Relaxed point defects in Ag2Te3O8 (P-1)

Each is one defect in a periodic cell, named by the atoms that it adds and removes. Nearby atoms may have rearranged, and its site needn't be the most stable one. Unless it was free, the lattice is the bulk crystal's, which may come from another functional.

Te in place of one O atom (Ag10O39Te16, charge +3, atomic moments summing to 0.8 μB), loosely relaxed in r2SCAN:
65
Lattice="-7.7683 0.2041 6.0188 -0.7341 -6.895 -7.1978 1.6941 -10.6661 4.4134" pbc="T T T"
O -1.204 -6.509 -5.391
O -0.914 -12.417 -3.762
Ag -1.473 -8.105 -2.882
Te -0.72 -4.746 -2.846
O -2.551 -10.612 -2.66
O -3.096 -6.762 -2.445
Te -1.344 -12.027 -1.977
O -2.805 -13.285 -1.877
O 0.162 -10.726 -1.891
O -4.498 -4.62 -1.532
O -0.035 -13.409 -1.393
Te -8.469 -6.748 -1.131
O -1.722 -4.732 -1.094
Ag -1.172 -15.742 -0.831
Te -4.768 -9.476 -0.817
Te -3.201 -5.936 -0.772
O -5.523 -11.169 -0.504
O -7.291 -8.109 -0.358
O -4.678 -7.091 -0.316
O -1.629 -11.577 -0.182
Ag -2.09 -9.49 -0.205
Te -3.866 -13.337 -0.107
O -1.882 -7.288 -0.046
O -1.539 -1.294 -0.012
O -3.006 -15.037 0.113
Ag 0.05 -3.462 0.214
Ag -5.499 -4.083 0.667
O 0.248 -8.866 0.849
O -3.421 -5.094 0.91
Te -0.262 -7.066 1.002
O -5.237 -8.978 1.078
Te -6.235 -7.267 1.188
O -5.041 -14.385 1.365
O 0.189 -13.686 1.367
O -7.363 -3.572 1.639
Te -2.721 -1.472 1.551
Te -4.14 -16.04 1.672
O -1.623 -3.124 1.795
Ag -1.717 -13.054 2.225
Ag -6.894 -13.705 2.341
O -3.382 -11.553 2.41
O -7.275 -8.577 2.401
O -1.488 -8.046 2.454
Te -6.447 -10.312 2.591
Te -0.94 -9.856 2.649
Te -2.686 -4.39 2.828
O -3.911 -2.936 2.842
O -5.311 -6.765 3.083
O -5.339 -16.104 3.297
Ag -3.325 -7.737 3.713
O -5.014 -9.761 3.759
O 0.493 -9.292 3.792
Ag -5.762 -1.894 3.817
O -5.248 -12.442 4.185
Te -3.706 -11.233 4.2
O -2.163 -9.932 4.211
O -6.947 -4.086 4.214
O -2.36 -12.681 4.682
Te -5.504 -5.73 4.691
O -7.106 -6.601 5.197
Te -6.449 -12.523 5.841
O -4.56 -7.074 5.919
O -3.91 -10.921 6.029
Ag -5.455 -9.348 6.401
O -5.636 -11.024 8.729

Te in place of one O atom (Ag10O39Te16, charge +5, atomic moments summing to 0.9 μB), loosely relaxed in r2SCAN:
65
Lattice="-7.7683 0.2041 6.0188 -0.7341 -6.895 -7.1978 1.6941 -10.6661 4.4134" pbc="T T T"
O -1.107 -6.688 -5.402
O -0.868 -12.407 -3.819
Te -0.636 -4.836 -2.842
O -2.904 -6.753 -2.725
O -2.482 -10.589 -2.575
Ag -1.08 -8.23 -2.627
O -2.756 -13.279 -1.982
Te -1.248 -12.043 -2.03
O 0.247 -10.669 -1.982
O -4.411 -4.658 -1.627
O 0.078 -13.46 -1.488
Te -5.402 -9.191 -1.35
Te -8.385 -6.707 -1.175
O -1.687 -4.937 -1.072
Ag -1.058 -15.627 -0.985
O -5.628 -11.088 -0.966
Te -3.193 -6.12 -1.008
O -4.865 -7.154 -0.891
O 0.405 -7.17 -0.906
O -7.035 -8.238 -0.391
O -2.129 -7.705 -0.294
Te -3.765 -13.307 -0.22
O -1.478 -11.677 -0.215
O -2.946 -14.997 0.046
O -1.465 -1.297 -0.041
Ag -2.843 -10.056 0.291
Ag -0.292 -3.516 0.294
Ag -5.377 -4.136 0.644
O -4.898 -9.089 0.66
O -3.631 -5.708 0.79
Te -0.68 -7.287 0.905
O 0.143 -8.977 1.038
Te -5.708 -7.313 1.086
O 0.165 -13.851 1.321
O -4.939 -14.253 1.363
Te -2.566 -1.18 1.543
Te -4.109 -15.941 1.573
O -7.19 -3.537 1.77
O -1.736 -2.944 1.929
Ag -6.891 -13.639 2.127
Ag -1.697 -13.148 2.291
O -6.779 -8.486 2.391
O -1.817 -8.303 2.387
O -3.211 -11.507 2.525
Te -6.255 -10.322 2.615
Te -0.92 -9.988 2.674
Te -2.757 -4.189 3.029
O -5.297 -16.071 3.271
Ag -3.601 -7.458 3.361
O -3.969 -2.837 3.364
Ag -5.845 -1.718 3.436
O -5.145 -5.865 3.492
O -4.836 -9.73 3.77
O 0.53 -9.301 3.795
O -5.16 -12.407 4.244
Te -3.606 -11.228 4.332
O -1.98 -10.067 4.418
O -7.011 -4.098 4.434
O -2.335 -12.666 4.936
Te -5.876 -5.693 5.181
Te -6.441 -12.573 5.844
O -4.528 -7.035 5.879
O -3.958 -10.821 6.127
Ag -5.583 -9.273 6.333
O -5.603 -11.042 8.704

Te in place of one O atom (Ag10O39Te16, charge -1, atomic moments summing to 0.8 μB), loosely relaxed in r2SCAN:
65
Lattice="-7.7683 0.2041 6.0188 -0.7341 -6.895 -7.1978 1.6941 -10.6661 4.4134" pbc="T T T"
O -1.097 -6.864 -5.549
O -0.831 -12.323 -3.605
Te -2.867 -6.378 -3.624
Ag -1.161 -8.214 -2.61
O -2.349 -10.375 -2.531
Te -0.51 -4.728 -2.546
O 0.363 -10.591 -1.884
O -2.644 -13.068 -1.777
Te -1.146 -11.823 -1.832
Ag -1.428 -15.356 -1.46
O -4.684 -4.521 -1.399
O 0.059 -13.292 -1.205
O -1.508 -4.768 -0.854
O -4.697 -7.431 -0.815
Te -3.209 -6.029 -0.784
O -7.169 -8.297 -0.746
O -1.854 -7.63 -0.284
O -1.503 -1.467 -0.275
Te -3.881 -13.088 -0.128
O -1.509 -11.309 -0.081
Ag -3.183 -9.772 -0.046
O -2.955 -14.688 0.234
Te -5.992 -7.608 0.639
Te -0.434 -7.077 0.875
O -5.07 -9.241 1.008
O -3.492 -5.652 1.01
Ag -5.281 -4.283 1.028
Ag 0.173 -3.794 1.016
O 0.332 -8.801 1.08
O -5.108 -14.172 1.348
Te -2.625 -1.588 1.388
O 0.387 -13.69 1.521
Te -4.187 -15.834 1.659
O -7.092 -3.469 1.824
O -1.776 -3.218 1.82
O -7.196 -8.705 2.132
Ag -6.979 -13.591 2.254
Ag -1.631 -13.187 2.289
O -3.359 -11.582 2.383
O -1.722 -8.128 2.393
Te -6.265 -10.321 2.457
Te -0.991 -9.866 2.505
O -3.856 -2.576 3.032
O -5.428 -16.161 3.215
Ag -3.703 -7.477 3.188
O -5.288 -5.904 3.394
Te -2.967 -4.187 3.44
O -4.877 -9.713 3.692
O 0.396 -9.362 3.775
Ag -5.563 -1.719 4.106
O -5.211 -12.411 4.221
Te -3.653 -11.256 4.193
O -2.108 -10.031 4.177
O -2.432 -12.799 4.641
O -6.745 -3.901 4.653
O -4.067 -4.231 5.131
O -7.116 -6.694 5.227
Te -5.613 -5.427 5.165
O -4.399 -6.929 5.774
Te -7.773 0.032 5.873
Te -6.259 -12.494 5.985
O -3.9 -10.863 5.996
Ag -5.449 -9.208 6.242
O -5.861 -5.046 6.98
O -5.672 -10.955 8.506

Te in place of one O atom (Ag10O39Te16, charge -3, atomic moments summing to 0.7 μB), loosely relaxed in r2SCAN:
65
Lattice="-7.7683 0.2041 6.0188 -0.7341 -6.895 -7.1978 1.6941 -10.6661 4.4134" pbc="T T T"
O -1.258 -6.318 -5.545
Te -2.62 -7.986 -5.012
O -0.917 -12.338 -3.737
O -4.064 -9.223 -3.203
O -2.858 -6.103 -2.723
Te -0.578 -4.972 -2.74
Ag -1.181 -8.223 -2.571
O -2.209 -10.511 -2.31
O 0.497 -10.842 -1.978
O -2.634 -13.2 -1.894
Te -1.062 -12.019 -1.897
Ag -5.887 -9.303 -1.674
O 0.068 -13.577 -1.474
Ag -1.44 -15.616 -1.236
O -4.866 -7.015 -1.055
O -1.248 -4.797 -0.96
Te -3.272 -5.774 -0.915
O -7.356 -7.993 -0.62
O -2.039 -7.6 -0.472
Te -3.897 -13.201 -0.305
O -1.288 -11.604 -0.1
O -3.021 -14.845 0.065
Ag -3.014 -9.872 0.12
O -1.516 -1.245 0.191
Te -0.622 -7.036 0.711
Ag 0.023 -3.543 0.656
Te -5.688 -7.149 0.791
O -5.038 -8.951 0.859
O 0.285 -8.697 0.981
O -5.146 -14.195 1.159
O 0.342 -13.969 1.258
O -4.052 -6.24 1.274
O -7.228 -3.971 1.379
Te -4.239 -15.798 1.632
Ag -4.951 -4.094 1.708
Ag -1.565 -13.049 1.88
O -1.918 -3.129 1.941
Ag -7.02 -13.566 2.028
O -3.312 -11.561 1.953
O -1.752 -8.083 2.187
Te -6.284 -10.227 2.316
O -7.076 -8.562 2.38
Te -0.926 -9.773 2.473
Te -5 -1.411 2.672
O -3.019 -14.969 2.816
O -5.515 -15.934 3.143
O -5.337 -6.222 3.345
O -4.782 -9.922 3.464
Ag -3.592 -7.731 3.457
Te -2.806 -4.063 3.492
O 0.325 -9.136 3.78
O -5.227 -12.636 3.907
Te -3.49 -11.487 3.875
O -2.201 -9.873 3.964
O -6.674 -4.106 4.175
Te 1.649 -10.639 4.288
Te -5.717 -5.613 5.031
O -7.261 -6.82 5.06
O -4.141 -4.48 5.149
Te -6.139 -12.878 5.629
O -4.148 -10.786 5.743
O -4.495 -7.07 5.716
Ag -5.795 -9.387 5.967
O -6.152 -5.092 6.771
O -6.016 -10.773 8.506

Te in place of one O atom (Ag10O39Te16, charge -5, atomic moments summing to 0.8 μB), loosely relaxed in r2SCAN:
65
Lattice="-7.7683 0.2041 6.0188 -0.7341 -6.895 -7.1978 1.6941 -10.6661 4.4134" pbc="T T T"
O -1.164 -6.275 -5.575
O -0.762 -12.21 -3.732
O -3.753 -9.146 -3.331
O -2.878 -6.104 -2.696
Te -0.612 -4.983 -2.739
Ag -1.239 -8.325 -2.647
O -2.182 -10.514 -2.132
O -2.655 -13.227 -1.969
Te -1.08 -12.016 -1.881
O 0.503 -10.805 -1.851
Ag -5.819 -9.163 -1.941
O 0.055 -13.574 -1.559
Ag -1.248 -15.594 -1.065
O -4.86 -7.067 -1.085
Te -3.263 -5.828 -0.873
O -1.257 -4.903 -0.913
O -7.387 -8.044 -0.698
O -2.009 -7.581 -0.507
Te -3.809 -13.17 -0.346
O -1.358 -11.825 -0.032
Ag -3.046 -9.92 0.012
O -2.962 -14.821 0.054
O -1.587 -1.148 0.075
Ag 0.015 -3.494 0.646
O -5.084 -9.122 0.725
Te -5.702 -7.331 0.743
Te -0.596 -7.027 0.69
O 0.271 -8.712 0.947
O -5.098 -14.195 1.143
O -4.044 -6.52 1.288
O 0.298 -13.968 1.403
O -7.356 -3.929 1.429
Te -4.193 -15.803 1.603
Ag -5.111 -4.315 1.716
O -2.094 -3.144 1.656
Ag -6.948 -13.609 2.131
Ag -1.605 -13.049 2.056
O -3.293 -11.486 2.057
O -1.745 -8.07 2.14
Te -2.083 -1.2 2.143
O -7.078 -8.669 2.336
Te -6.299 -10.347 2.456
Te -0.91 -9.745 2.48
Te -5.339 -1.596 2.574
O -3.009 -14.976 2.821
O -5.465 -15.96 3.095
Te -2.936 -4.078 3.299
O -5.387 -6.221 3.357
Ag -3.557 -7.659 3.46
O -4.784 -9.842 3.55
O 0.354 -9.071 3.742
O -5.205 -12.487 4.046
Te -3.446 -11.342 3.97
O -2.176 -9.749 3.983
O -6.726 -4.091 4.196
Te 1.631 -10.624 4.289
Te -5.707 -5.567 5.039
O -7.218 -6.822 5.075
O -4.15 -4.412 5.097
O -4.475 -7.011 5.72
Te -6.164 -12.761 5.755
O -3.947 -10.552 5.911
Ag -5.724 -9.341 6.075
O -6.151 -5.043 6.771
O -6.017 -10.722 8.49

O in place of one Ag atom (Ag9O41Te15, charge -1), loosely relaxed in r2SCAN:
65
Lattice="-7.7683 0.2041 6.0188 -0.7341 -6.895 -7.1978 1.6941 -10.6661 4.4134" pbc="T T T"
O -1.085 -6.453 -5.439
O -0.76 -12.286 -3.7
Ag -1.317 -8.238 -2.941
O -2.914 -6.65 -2.807
Te -0.592 -4.782 -2.814
O -2.41 -10.411 -2.547
O -2.631 -13.148 -1.909
Te -1.186 -11.81 -1.943
O 0.355 -10.586 -1.919
O -4.453 -4.702 -1.593
O 0.083 -13.293 -1.321
Te -3.22 -6.151 -1.049
O -1.732 -4.94 -1.031
Ag -1.058 -15.602 -0.905
O -4.723 -7.366 -0.937
O -7.231 -8.131 -0.555
Te -3.76 -13.224 -0.271
O -2.033 -7.607 -0.343
O -1.537 -11.421 -0.15
Ag -3.209 -9.876 -0.112
O -1.504 -1.228 -0.024
O -2.919 -14.887 0.068
Te -5.903 -7.493 0.72
Te -0.554 -7.065 0.822
O -3.498 -5.854 0.922
O -5.017 -9.153 0.976
Ag 0.143 -3.74 0.969
O 0.237 -8.771 1.063
O -4.986 -14.269 1.315
O -4.059 -4.528 1.293
O 0.221 -13.778 1.462
Te -4.169 -15.95 1.601
Te -2.65 -1.389 1.655
O -7.225 -3.575 1.764
O -1.719 -3.029 1.89
Ag -6.863 -13.583 2.245
O -7.117 -8.59 2.172
O -1.769 -8.103 2.341
Ag -1.674 -13.141 2.448
O -3.305 -11.513 2.492
Te -6.25 -10.252 2.477
Te -0.979 -9.8 2.609
O -3.821 -2.462 3.08
O -5.326 -16.087 3.21
Te -3.048 -4.206 3.182
Ag -3.62 -7.464 3.325
O -5.472 -6.205 3.342
O -4.886 -9.659 3.728
O 0.453 -9.211 3.784
Ag -5.739 -1.791 3.996
O -5.141 -12.36 4.292
Te -3.613 -11.138 4.29
O -2.113 -9.855 4.258
O -6.961 -4.077 4.446
O -2.327 -12.557 4.799
O -4.255 -4.305 4.855
Te -5.711 -5.553 5.051
O -7.246 -6.781 5.187
O -4.427 -6.978 5.742
Te -6.295 -12.532 5.92
Te -7.759 0.196 6.003
O -3.916 -10.705 6.075
Ag -5.608 -9.221 6.224
O -5.991 -5.04 6.824
O -5.68 -10.92 8.647

O in place of one Ag atom (Ag9O41Te15, charge -3), loosely relaxed in r2SCAN:
65
Lattice="-7.7683 0.2041 6.0188 -0.7341 -6.895 -7.1978 1.6941 -10.6661 4.4134" pbc="T T T"
O -1.092 -6.502 -5.519
O -0.726 -12.278 -3.747
Ag -1.377 -8.308 -2.938
O -2.859 -6.494 -2.778
Te -0.655 -4.963 -2.749
O -2.315 -10.436 -2.427
O -2.641 -13.185 -1.98
Te -1.167 -11.851 -1.977
O 0.419 -10.662 -1.889
O 0.113 -13.383 -1.459
O -4.435 -4.694 -1.529
O -4.755 -7.41 -1.064
Ag -1.028 -15.561 -1.043
Te -3.219 -6.187 -0.966
O -1.679 -5.026 -0.924
O -7.22 -8.144 -0.58
Ag -3.425 -9.861 -0.486
O -1.957 -7.739 -0.51
Te -3.657 -13.162 -0.28
O -1.474 -1.173 -0.17
O -1.501 -11.682 -0.132
O -2.821 -14.821 0.1
Te -5.823 -7.464 0.632
Te -0.6 -7.159 0.75
O -3.569 -6.012 0.838
O -4.982 -9.129 0.956
O 0.219 -8.856 0.995
Ag 0.064 -3.802 1.004
O -4.899 -14.22 1.364
O 0.186 -13.948 1.493
O -7.524 -3.911 1.536
Te -4.09 -15.902 1.602
O -1.814 -2.997 1.697
Te -2.507 -1.266 1.703
Ag -6.845 -13.591 2.168
O -7.098 -8.573 2.216
O -1.791 -8.211 2.242
O -5.087 -3.544 2.433
O -3.239 -11.563 2.549
Te -6.251 -10.23 2.482
Ag -1.595 -13.18 2.572
Te -0.95 -9.879 2.584
O -5.288 -16.099 3.192
Te -3.47 -3.968 3.18
Ag -3.515 -7.403 3.322
O -5.343 -6.182 3.425
O -3.328 -2.033 3.469
Ag -5.917 -1.822 3.485
O -4.852 -9.684 3.712
O 0.513 -9.205 3.686
O -2.061 -9.837 4.235
Te -3.568 -11.133 4.33
O -5.034 -12.431 4.375
O -6.994 -4.166 4.454
O -2.28 -12.479 4.928
O -4.284 -4.213 5.045
Te -5.701 -5.549 5.122
O -7.171 -6.849 5.186
O -4.402 -6.937 5.825
Te -6.299 -12.768 5.89
O -3.862 -10.561 6.07
Ag -5.626 -9.23 6.183
O -6.06 -5.062 6.888
O -5.567 -10.88 8.559
Te -6.007 -10.498 10.338

O in place of one Ag atom (Ag9O41Te15, charge -2, atomic moments summing to 0.9 μB), loosely relaxed in r2SCAN:
65
Lattice="-7.7683 0.2041 6.0188 -0.7341 -6.895 -7.1978 1.6941 -10.6661 4.4134" pbc="T T T"
O -1.123 -6.544 -5.523
O -0.765 -12.302 -3.769
Ag -1.36 -8.277 -2.951
O -2.839 -6.485 -2.788
Te -0.639 -4.939 -2.725
O -2.352 -10.428 -2.484
O -2.663 -13.171 -1.988
Te -1.18 -11.855 -2.005
O 0.39 -10.665 -1.921
O 0.088 -13.396 -1.459
O -4.441 -4.698 -1.537
O -4.749 -7.414 -1.084
Ag -1.033 -15.577 -1.04
Te -3.218 -6.186 -0.975
O -1.685 -5.005 -0.923
O -7.213 -8.158 -0.585
O -1.943 -7.732 -0.522
Ag -3.33 -9.88 -0.364
Te -3.675 -13.176 -0.278
O -1.521 -11.624 -0.173
O -1.475 -1.223 -0.157
O -2.839 -14.838 0.079
Te -5.81 -7.448 0.613
Te -0.588 -7.159 0.743
O -3.582 -6.024 0.831
O -4.965 -9.107 0.975
O 0.213 -8.861 0.978
Ag 0.04 -3.802 1.011
O -4.913 -14.231 1.353
O 0.185 -13.941 1.464
O -7.469 -3.901 1.549
Te -4.099 -15.91 1.602
Te -2.511 -1.266 1.648
O -1.819 -2.998 1.779
Ag -6.868 -13.585 2.115
O -7.084 -8.55 2.226
O -1.792 -8.204 2.262
Ag -1.604 -13.187 2.531
O -3.241 -11.577 2.53
Te -6.245 -10.211 2.461
Te -0.974 -9.883 2.581
O -5.037 -3.497 2.555
O -5.301 -16.111 3.19
Ag -3.566 -7.414 3.294
Te -3.342 -3.969 3.305
O -5.299 -6.045 3.41
O -3.403 -2.03 3.489
Ag -5.828 -1.785 3.514
O -4.854 -9.702 3.724
O 0.502 -9.245 3.684
O -2.081 -9.876 4.25
O -5.059 -12.467 4.32
Te -3.586 -11.176 4.314
O -6.987 -4.104 4.482
O -2.293 -12.524 4.922
Te -5.692 -5.499 5.141
O -4.232 -4.187 5.102
O -7.149 -6.809 5.175
Te -6.311 -12.783 5.845
O -4.424 -6.925 5.814
Te -7.697 0.145 5.921
O -3.917 -10.675 6.082
Ag -5.619 -9.242 6.18
O -6.045 -5.022 6.906
O -5.565 -10.924 8.559

O in place of one Te atom (Ag10O41Te14, charge +2), loosely relaxed in r2SCAN:
65
Lattice="-7.7683 0.2041 6.0188 -0.7341 -6.895 -7.1978 1.6941 -10.6661 4.4134" pbc="T T T"
O -1.258 -6.658 -5.489
O -0.714 -12.042 -3.633
Ag -1.474 -8.474 -3.003
O -2.809 -6.562 -2.751
Te -0.703 -4.94 -2.682
O -2.619 -13.073 -1.901
O -2.188 -10.213 -1.874
Te -1.145 -11.792 -1.816
O 0.539 -10.714 -1.714
O -4.453 -4.657 -1.563
O 0.121 -13.363 -1.396
Te -8.408 -6.692 -1.242
Ag -1.099 -15.498 -1.061
O -4.709 -7.425 -1.011
Te -3.236 -6.167 -0.971
O -1.723 -4.92 -0.98
O -7.242 -8.211 -0.635
Te -3.842 -13.25 -0.314
O -2.028 -7.598 -0.289
O -1.478 -1.191 -0.229
O -2.967 -14.89 0.048
O -1.444 -11.675 0.101
Ag -3.038 -10.203 0.211
Te -5.836 -7.731 0.635
O -4.968 -9.382 0.839
Te -0.529 -7.013 0.791
O -3.614 -5.688 0.826
O 0.3 -8.692 1.053
Ag -5.22 -4.367 1.127
Ag 0.088 -3.809 1.112
O -5.069 -14.292 1.274
O 0.235 -13.921 1.335
Te -2.422 -1.255 1.494
Te -4.141 -15.908 1.604
O -7.16 -3.72 1.647
O -1.515 -2.745 2.06
Ag -6.952 -13.52 2.181
Ag -1.52 -12.998 2.179
O -7.081 -8.766 2.178
O -3.141 -11.567 2.437
O -1.667 -7.972 2.441
Te -6.236 -10.406 2.575
Te -0.899 -9.693 2.626
O -4.443 -3.113 2.942
Ag -3.477 -7.003 3.115
O -5.266 -16.092 3.314
O -5.375 -5.948 3.26
O -4.759 -9.757 3.69
O 0.553 -9.155 3.796
Ag -5.711 -1.595 3.765
O -3.647 -3.772 3.854
O -5.008 -12.493 4.223
Te -3.506 -11.208 4.269
O -2.026 -9.908 4.285
O -7.008 -4.058 4.448
O -2.245 -12.647 4.766
Te -5.771 -5.499 5.018
O -7.259 -6.738 5.084
O -4.344 -4.019 5.079
O -4.447 -6.931 5.612
Te -6.19 -12.66 5.818
O -3.914 -10.824 6.067
Ag -5.604 -9.272 6.08
O -6.027 -5.049 6.821
O -5.569 -10.799 8.577

O in place of one Te atom (Ag10O41Te14, charge -2), loosely relaxed in r2SCAN:
65
Lattice="-7.7683 0.2041 6.0188 -0.7341 -6.895 -7.1978 1.6941 -10.6661 4.4134" pbc="T T T"
Te -0.73 -6.883 -7.171
O -1.023 -6.398 -5.399
O -0.579 -12.073 -3.671
Ag -1.335 -8.284 -3.059
O -2.931 -6.671 -2.847
Te -0.615 -4.897 -2.781
O -2.081 -10.215 -2.142
O -2.595 -13.04 -2.037
Te -1.097 -11.754 -1.89
O -4.455 -4.725 -1.661
O 0.185 -13.388 -1.439
Te -3.242 -6.221 -1.069
O -1.748 -4.984 -1.101
O -4.762 -7.468 -1.046
Ag -1.088 -15.68 -0.878
O -7.264 -8.147 -0.546
O -1.94 -7.665 -0.465
Te -3.625 -13.094 -0.358
Ag -3.307 -9.859 -0.357
O -2.906 -14.812 -0.005
O -1.432 -11.797 -0.029
O -1.527 -1.181 0.072
Te -5.828 -7.595 0.658
O -3.574 -5.881 0.725
Te -0.58 -7.099 0.785
O -4.975 -9.251 0.928
O 0.266 -8.766 1.059
Ag 0.098 -3.879 1.134
Ag -5.076 -4.284 1.158
O -4.973 -14.193 1.29
O 0.23 -13.899 1.357
Te -4.193 -15.879 1.527
O -7.189 -3.692 1.695
O -1.858 -3.317 1.732
Te -2.604 -1.663 1.756
O -7.044 -8.672 2.232
Ag -6.873 -13.618 2.262
O -1.785 -8.137 2.311
Ag -1.583 -13.169 2.444
O -3.138 -11.49 2.545
Te -6.199 -10.332 2.558
Te -0.974 -9.821 2.654
O -4.251 -2.777 2.954
O -5.306 -16.08 3.179
Ag -3.558 -7.179 3.184
O -5.44 -5.973 3.297
O -4.771 -9.668 3.725
O 0.462 -9.174 3.814
O -3.598 -3.822 3.778
Ag -5.83 -1.731 4.066
O -5.008 -12.42 4.313
Te -3.537 -11.127 4.333
O -7.173 -10.494 4.293
O -2.04 -9.848 4.329
O -7.025 -4.057 4.457
O -2.332 -12.625 4.863
O -4.313 -3.927 4.987
Te -5.702 -5.46 5.057
O -7.156 -6.745 5.203
O -4.346 -6.814 5.647
Te -6.272 -12.644 5.872
O -3.882 -10.679 6.105
Ag -5.61 -9.255 6.211
O -5.903 -4.92 6.828
O -5.76 -10.903 8.676

O in place of one Te atom (Ag10O41Te14, charge -4), loosely relaxed in r2SCAN:
65
Lattice="-7.7683 0.2041 6.0188 -0.7341 -6.895 -7.1978 1.6941 -10.6661 4.4134" pbc="T T T"
O -1.005 -6.364 -5.419
O -0.682 -12.297 -3.769
Ag -0.923 -7.832 -2.993
O -2.932 -6.736 -2.959
O -3.239 -10.006 -2.932
Te 0.941 -17.453 -2.81
Te -0.53 -4.801 -2.789
O -1.797 -10.038 -2.689
O -2.662 -12.988 -2.044
Te -1.089 -11.796 -2.032
O 0.534 -10.667 -1.949
O -4.385 -4.789 -1.708
O 0.109 -13.297 -1.345
O -4.83 -7.528 -1.215
Te -3.255 -6.34 -1.174
O -1.739 -5.099 -1.137
Ag -2.685 -2.883 -0.914
Ag -1.183 -15.878 -0.79
O -7.338 -8.17 -0.621
O -2.003 -7.777 -0.598
Te -3.773 -13.12 -0.394
O -1.466 -11.388 -0.254
O -2.968 -14.85 -0.067
Ag -3.12 -9.926 -0.115
Te -5.851 -7.57 0.507
O -3.663 -6.074 0.626
Te -0.604 -7.066 0.69
O -4.947 -9.201 0.846
O 0.281 -8.68 1.034
Ag -5.002 -4.402 1.246
Ag 0.018 -3.716 1.242
O -4.931 -14.185 1.379
Te -4.178 -15.893 1.511
O 0.322 -13.794 1.509
O -2.167 -3.496 1.519
O -7.196 -3.614 1.653
O -6.999 -8.668 2.082
Ag -6.864 -13.644 2.202
O -1.813 -8.155 2.297
Te -6.066 -10.277 2.461
Te -2.966 -2.13 2.483
O -3.125 -11.39 2.566
Te -0.973 -9.814 2.735
O -4.583 -2.91 2.966
Ag -3.514 -7.139 3.185
O -5.219 -16.088 3.251
O -5.342 -5.944 3.399
O -4.783 -9.597 3.696
O 0.49 -9.023 3.802
Ag -5.994 -1.645 3.907
O 0.159 -11.605 4.177
O -5.075 -12.328 4.282
Te -3.475 -11.122 4.371
O -2.038 -9.77 4.385
O -6.964 -4.07 4.536
O -2.391 -12.531 4.989
O -7.273 -6.813 5.002
Te -5.723 -5.562 5.184
O -4.302 -4.502 5.747
O -4.482 -7.065 5.785
Te -6.237 -12.538 5.867
O -3.974 -10.607 6.088
Ag -5.689 -9.199 6.087
O -6.507 -5.431 6.94
O -5.576 -10.599 8.589

O in place of one Te atom (Ag10O41Te14, charge -6), loosely relaxed in r2SCAN:
65
Lattice="-7.7683 0.2041 6.0188 -0.7341 -6.895 -7.1978 1.6941 -10.6661 4.4134" pbc="T T T"
O -1.425 -7.116 -5.042
O -0.819 -12.387 -3.723
Ag -1.127 -8.186 -2.7
O -2.743 -6.501 -2.735
Te -0.55 -4.741 -2.625
O -2.351 -10.392 -2.532
O -2.724 -13.09 -1.973
Te -1.163 -11.923 -1.957
O 0.36 -10.738 -1.941
O -4.301 -4.679 -1.581
O 0.026 -13.4 -1.264
O -4.572 -7.45 -0.971
Te -3.143 -6.107 -0.967
O -6.623 -5.668 -0.922
O -1.59 -4.876 -0.945
O -7.084 -8.574 -0.786
Ag -0.666 -15.651 -0.635
O -1.921 -7.617 -0.462
Te -3.702 -13.364 -0.235
O -1.543 -11.535 -0.164
O -2.802 -14.962 -0.069
Te -6.081 -7.552 0.344
Ag -2.937 -9.889 0.464
O -3.42 -5.713 0.827
Ag -5.232 -4.242 0.803
O -5.021 -9.156 1.012
O 0.342 -8.726 1.011
Te -0.692 -7.201 1.003
Ag 0.072 -3.753 1.107
O -4.913 -14.46 1.389
O 0.352 -13.719 1.571
Te -2.297 -1.044 1.614
Te -4.213 -16.184 1.758
O -7.12 -3.464 1.775
O -1.777 -2.861 1.939
O -7.195 -8.705 2.146
O -1.904 -8.247 2.107
O -3.475 -11.669 2.292
Te -6.185 -10.264 2.297
Ag -6.905 -13.946 2.377
Ag -1.615 -13.137 2.415
Te -0.523 -10.006 3.052
Ag -3.628 -7.348 3.055
O -5.275 -5.909 3.375
O -3.922 -2.29 3.413
Te -3.098 -3.924 3.47
O -4.905 -9.794 3.662
O -5.326 -12.527 4.051
Te -3.648 -11.411 4.141
O -0.066 -11.693 4.189
Ag -5.951 -1.673 4.15
O -2.313 -10.089 4.29
O -0.182 -8.668 4.263
O -6.838 -3.966 4.511
O -2.555 -12.848 4.634
O -7.19 -6.639 5.13
Te -5.667 -5.511 5.167
O -4.137 -4.294 5.165
Te -6.205 -12.436 5.798
Ag -5.668 -9.131 5.83
O -4.452 -7.008 5.786
O -4.278 -11.159 5.925
O -5.978 -5.02 6.937
O -5.335 -10.228 8.165
O -6.252 -9.66 9.139
